Relaxed point defects in Zr5Pt2In4 (Pbam)

Each is one defect in a periodic cell, named by the atoms that it adds and removes. Nearby atoms may have rearranged, and its site needn't be the most stable one. Unless it was free, the lattice is the bulk crystal's, which may come from another functional.

One In vacancy (In31Pt16Zr40), relaxed in r2SCAN:
87
Lattice="0 7.667 -6.8604 0 15.334 0 17.4913 15.334 -13.7209" pbc="T T T"
In 16.281 28.377 -18.866
In 16.298 36.041 -18.866
Zr 16.16 25.759 -17.163
Zr 13.598 28.714 -17.158
Zr 13.635 21.047 -17.14
Zr 17.488 22.994 -17.148
Zr 16.139 33.438 -17.137
In 11.322 19.676 -15.458
In 14.885 23.496 -15.45
Pt 14.08 26.482 -15.487
In 16.29 28.376 -15.453
Pt 12.13 30.333 -15.456
Pt 14.08 18.815 -15.385
In 16.29 20.709 -15.419
Pt 12.13 22.666 -15.416
In 11.322 27.343 -15.414
In 14.885 31.163 -15.422
Zr 12.528 17.188 -13.684
Zr 16.16 18.092 -13.709
Zr 8.772 19.132 -13.71
Zr 13.598 21.047 -13.714
Zr 10.078 21.936 -13.72
Zr 12.621 24.897 -13.736
Zr 16.139 25.771 -13.735
Zr 8.749 26.87 -13.709
Zr 13.635 28.714 -13.732
Zr 10.115 29.691 -13.685
Zr 17.488 30.661 -13.724
In 7.597 13.854 -12.006
Pt 12.134 14.996 -12.006
In 14.891 15.823 -12.006
Pt 14.072 18.809 -12.006
In 11.29 19.587 -12.006
In 7.559 21.447 -12.006
Pt 12.123 22.646 -12.006
In 14.889 23.496 -12.006
In 9.943 24.563 -12.006
Pt 14.099 26.49 -12.006
In 11.348 27.35 -12.006
Zr 8.749 11.535 -10.302
Zr 4.888 13.447 -10.282
Zr 10.115 14.357 -10.327
Zr 7.401 16.395 -10.287
Zr 12.528 17.188 -10.328
Zr 8.772 19.132 -10.301
Zr 4.882 21.094 -10.294
Zr 10.078 21.936 -10.291
Zr 7.416 24.069 -10.293
Zr 12.621 24.897 -10.275
In 6.175 11.012 -8.573
Pt 3.399 11.835 -8.578
In 7.571 13.786 -8.563
In 2.599 14.839 -8.572
Pt 5.363 15.669 -8.554
In 9.928 16.892 -8.615
In 6.175 18.679 -8.578
Pt 3.399 19.502 -8.573
In 7.571 21.453 -8.588
In 2.599 22.506 -8.579
Pt 5.363 23.336 -8.598
In 9.928 24.559 -8.536
Zr 7.401 8.728 -6.864
Zr 3.894 9.616 -6.86
Zr 1.331 12.566 -6.854
Zr 4.882 13.427 -6.857
Zr 0 15.339 -6.858
Zr 7.416 16.402 -6.858
Zr 3.873 17.283 -6.863
Zr 1.331 20.231 -6.868
Zr 4.888 21.114 -6.869
In 2.599 7.164 -5.145
Pt 5.352 8.002 -5.145
In 1.207 9.946 -5.145
In 6.196 10.983 -5.145
Pt 3.4 11.834 -5.145
In 2.6 14.838 -5.145
Pt 5.366 15.679 -5.145
In 1.187 17.631 -5.145
In 6.164 18.68 -5.145
Pt 3.399 19.516 -5.145
Zr 1.331 4.897 -3.423
Zr 3.894 9.616 -3.43
Zr 1.331 12.566 -3.436
Zr 0 15.339 -3.433
Zr 3.873 17.283 -3.427
In 1.196 2.286 -1.709
In 1.196 9.953 -1.722
